Relaxed structures: Fm-3m Ar(111) on P63mc AlN(10-10)

8 cells of Ar(111) on 6 of AlN(10-10), with [1-21] along [1-210]; the film is strained by +1.9% and −2.2% in the plane and +0.3% along its normal. The learned potential PET-MAD placed the film on the substrate, for up to three pairs of terminations. DFT then relaxed up to 6 Å on each side of the interface, with the rest of the substrate held and the rest of the film rigid, and the same atoms of each slab alone.

The interface (Al84Ar56N84), relaxed in r2SCAN+rVV10:
224
Lattice="6.2031 0 0 0 14.9154 0 0 0 51.84" pbc="T T F"
N 3.1 3.088 6.689
N 6.202 3.088 6.689
N 3.1 8.06 6.689
N 6.202 8.06 6.689
N 3.1 13.032 6.689
N 6.202 13.032 6.689
Al 3.099 4.838 6.885
Al 6.2 4.838 6.885
Al 3.099 9.81 6.885
Al 6.2 9.81 6.885
Al 3.099 14.782 6.885
Al 6.2 14.782 6.885
N 1.548 0.605 7.518
N 4.65 0.605 7.518
Al 1.55 2.504 7.455
Al 4.652 2.504 7.455
N 1.548 5.576 7.518
N 4.65 5.576 7.518
Al 1.55 7.476 7.455
Al 4.652 7.476 7.455
N 1.548 10.548 7.518
N 4.65 10.548 7.518
Al 1.55 12.448 7.455
Al 4.652 12.448 7.455
N 1.55 3.065 9.328
N 4.651 3.065 9.328
N 1.55 8.037 9.328
N 4.651 8.037 9.328
N 1.55 13.008 9.328
N 4.651 13.008 9.328
Al 1.55 4.949 9.364
Al 4.651 4.949 9.364
Al 1.55 9.921 9.364
Al 4.651 9.921 9.364
Al 1.55 14.893 9.364
Al 4.651 14.893 9.364
N 3.1 0.586 10.215
N 6.202 0.586 10.215
Al 3.101 2.49 10.211
Al 6.202 2.49 10.211
N 3.1 5.558 10.215
N 6.202 5.558 10.215
Al 3.101 7.461 10.211
Al 6.202 7.461 10.211
N 3.1 10.53 10.215
N 6.202 10.53 10.215
Al 3.101 12.433 10.211
Al 6.202 12.433 10.211
N 0 3.066 12.009
N 3.102 3.066 12.009
Al 0 4.963 12.009
Al 3.102 4.963 12.009
N 0 8.038 12.009
N 3.102 8.038 12.009
Al 0 9.935 12.009
Al 3.102 9.935 12.009
N 0 13.01 12.009
N 3.102 13.01 12.009
Al 0 14.907 12.009
Al 3.102 14.907 12.009
N 1.551 0.58 12.904
N 4.652 0.58 12.904
Al 1.551 2.478 12.904
Al 4.652 2.478 12.904
N 1.551 5.552 12.904
N 4.652 5.552 12.904
Al 1.551 7.449 12.904
Al 4.652 7.449 12.904
N 1.551 10.524 12.904
N 4.652 10.524 12.904
Al 1.551 12.421 12.904
Al 4.652 12.421 12.904
N 1.551 3.066 14.695
N 4.652 3.066 14.695
Al 1.551 4.963 14.695
Al 4.652 4.963 14.695
N 1.551 8.038 14.695
N 4.652 8.038 14.695
Al 1.551 9.935 14.695
Al 4.652 9.935 14.695
N 1.551 13.01 14.695
N 4.652 13.01 14.695
Al 1.551 14.907 14.695
Al 4.652 14.907 14.695
N 0 0.58 15.59
N 3.102 0.58 15.59
Al 0 2.478 15.59
Al 3.102 2.478 15.59
N 0 5.552 15.59
N 3.102 5.552 15.59
Al 0 7.449 15.59
Al 3.102 7.449 15.59
N 0 10.524 15.59
N 3.102 10.524 15.59
Al 0 12.421 15.59
Al 3.102 12.421 15.59
N 0 3.066 17.381
N 3.102 3.066 17.381
Al 0 4.963 17.381
Al 3.102 4.963 17.381
N 0 8.038 17.381
N 3.102 8.038 17.381
Al 0 9.935 17.381
Al 3.102 9.935 17.381
N 0 13.01 17.381
N 3.102 13.01 17.381
Al 0 14.907 17.381
Al 3.102 14.907 17.381
N 1.551 0.58 18.276
N 4.652 0.58 18.276
Al 1.551 2.478 18.276
Al 4.652 2.478 18.276
N 1.551 5.552 18.276
N 4.652 5.552 18.276
Al 1.551 7.449 18.276
Al 4.652 7.449 18.276
N 1.551 10.524 18.276
N 4.652 10.524 18.276
Al 1.551 12.421 18.276
Al 4.652 12.421 18.276
Al 1.552 0.004 20.084
Al 4.652 0.004 20.084
N 1.552 3.072 20.071
N 4.652 3.072 20.071
Al 1.551 4.977 20.084
Al 4.653 4.976 20.084
N 1.55 8.045 20.071
N 4.653 8.045 20.071
Al 1.551 9.949 20.084
Al 4.653 9.949 20.084
N 1.552 13.015 20.071
N 4.652 13.015 20.071
Al 0 2.469 20.93
Al 3.102 2.467 20.931
Al 0 7.439 20.931
Al 3.102 7.44 20.929
Al 0.001 12.411 20.93
Al 3.102 12.412 20.932
N 0 0.584 20.961
N 3.102 0.582 20.965
N 0.001 5.555 20.963
N 3.102 5.554 20.963
N 0.001 10.525 20.965
N 3.102 10.527 20.962
Al 0.001 0.022 22.835
Al 3.102 0.024 22.841
N 0.001 3.096 22.764
N 3.102 3.096 22.768
Al 0.001 4.996 22.839
Al 3.103 4.995 22.838
N 0.001 8.069 22.768
N 3.102 8.067 22.76
Al 0.001 9.968 22.841
Al 3.102 9.967 22.838
N 0.001 13.037 22.764
N 3.102 13.04 22.769
Al 1.55 2.356 23.41
Al 4.654 2.356 23.41
Al 1.553 7.329 23.409
Al 4.652 7.329 23.409
Al 1.551 12.299 23.412
Al 4.654 12.299 23.411
N 1.55 0.606 23.608
N 4.655 0.606 23.608
N 1.552 5.579 23.608
N 4.653 5.579 23.608
N 1.553 10.549 23.61
N 4.652 10.549 23.611
Ar 3.119 8.097 26.391
Ar 0.028 13.579 26.416
Ar 0.021 2.56 26.504
Ar 3.106 4.261 26.568
Ar 3.114 11.818 26.731
Ar 0.005 6.223 26.836
Ar 0.006 9.844 26.773
Ar 3.115 0.585 26.853
Ar 0.089 0.583 29.616
Ar 3.191 6.183 29.658
Ar 3.199 9.861 29.737
Ar 0.087 4.279 29.819
Ar 0.086 11.792 29.767
Ar 3.182 2.478 29.858
Ar 0.081 8.037 29.881
Ar 3.188 13.621 29.868
Ar 2.21 0.571 32.796
Ar 5.311 2.435 32.796
Ar 2.21 4.299 32.796
Ar 5.311 6.164 32.796
Ar 2.21 8.028 32.796
Ar 5.311 9.893 32.796
Ar 2.21 11.757 32.796
Ar 5.311 13.622 32.796
Ar 4.278 0.571 35.795
Ar 1.176 2.435 35.795
Ar 4.278 4.299 35.795
Ar 1.176 6.164 35.795
Ar 4.278 8.028 35.795
Ar 1.176 9.893 35.795
Ar 4.278 11.757 35.795
Ar 1.176 13.622 35.795
Ar 0.142 0.571 38.793
Ar 3.244 2.435 38.793
Ar 0.142 4.299 38.793
Ar 3.244 6.164 38.793
Ar 0.142 8.028 38.793
Ar 3.244 9.893 38.793
Ar 0.142 11.757 38.793
Ar 3.244 13.622 38.793
Ar 2.237 0.533 41.943
Ar 5.339 2.397 41.943
Ar 2.237 4.262 41.943
Ar 5.339 6.126 41.943
Ar 2.237 7.99 41.943
Ar 5.339 9.855 41.943
Ar 2.237 11.719 41.943
Ar 5.339 13.584 41.943
Ar 4.322 0.538 45.037
Ar 1.221 2.402 45.037
Ar 4.322 4.266 45.037
Ar 1.221 6.131 45.037
Ar 4.322 7.995 45.037
Ar 1.221 9.86 45.037
Ar 4.322 11.724 45.037
Ar 1.221 13.589 45.037

The strained slab of Fm-3m Ar(111) alone (Ar56), relaxed in r2SCAN+rVV10:
56
Lattice="6.2031 0 0 0 14.9154 0 0 0 32" pbc="T T F"
Ar 2.062 0.549 6.781
Ar 5.165 2.413 6.798
Ar 2.078 4.286 6.792
Ar 5.168 6.143 6.782
Ar 2.077 7.999 6.802
Ar 5.185 9.861 6.792
Ar 2.083 11.737 6.785
Ar 5.184 13.601 6.793
Ar 0.046 0.562 9.873
Ar 3.151 2.427 9.877
Ar 0.042 4.293 9.864
Ar 3.126 6.149 9.87
Ar 0.038 8.012 9.87
Ar 3.135 9.885 9.875
Ar 0.041 11.743 9.876
Ar 3.154 13.625 9.867
Ar 2.219 0.492 12.978
Ar 5.321 2.357 12.978
Ar 2.219 4.221 12.978
Ar 5.321 6.086 12.978
Ar 2.219 7.95 12.978
Ar 5.321 9.815 12.978
Ar 2.219 11.679 12.978
Ar 5.321 13.543 12.978
Ar 4.287 0.492 15.977
Ar 1.185 2.357 15.977
Ar 4.287 4.221 15.977
Ar 1.185 6.086 15.977
Ar 4.287 7.95 15.977
Ar 1.185 9.815 15.977
Ar 4.287 11.679 15.977
Ar 1.185 13.543 15.977
Ar 0.151 0.492 18.976
Ar 3.253 2.357 18.976
Ar 0.151 4.221 18.976
Ar 3.253 6.086 18.976
Ar 0.151 7.95 18.976
Ar 3.253 9.815 18.976
Ar 0.151 11.679 18.976
Ar 3.253 13.543 18.976
Ar 2.247 0.454 22.125
Ar 5.348 2.319 22.125
Ar 2.247 4.183 22.125
Ar 5.348 6.048 22.125
Ar 2.247 7.912 22.125
Ar 5.348 9.777 22.125
Ar 2.247 11.641 22.125
Ar 5.348 13.505 22.125
Ar 4.332 0.459 25.219
Ar 1.23 2.324 25.219
Ar 4.332 4.188 25.219
Ar 1.23 6.053 25.219
Ar 4.332 7.917 25.219
Ar 1.23 9.782 25.219
Ar 4.332 11.646 25.219
Ar 1.23 13.51 25.219
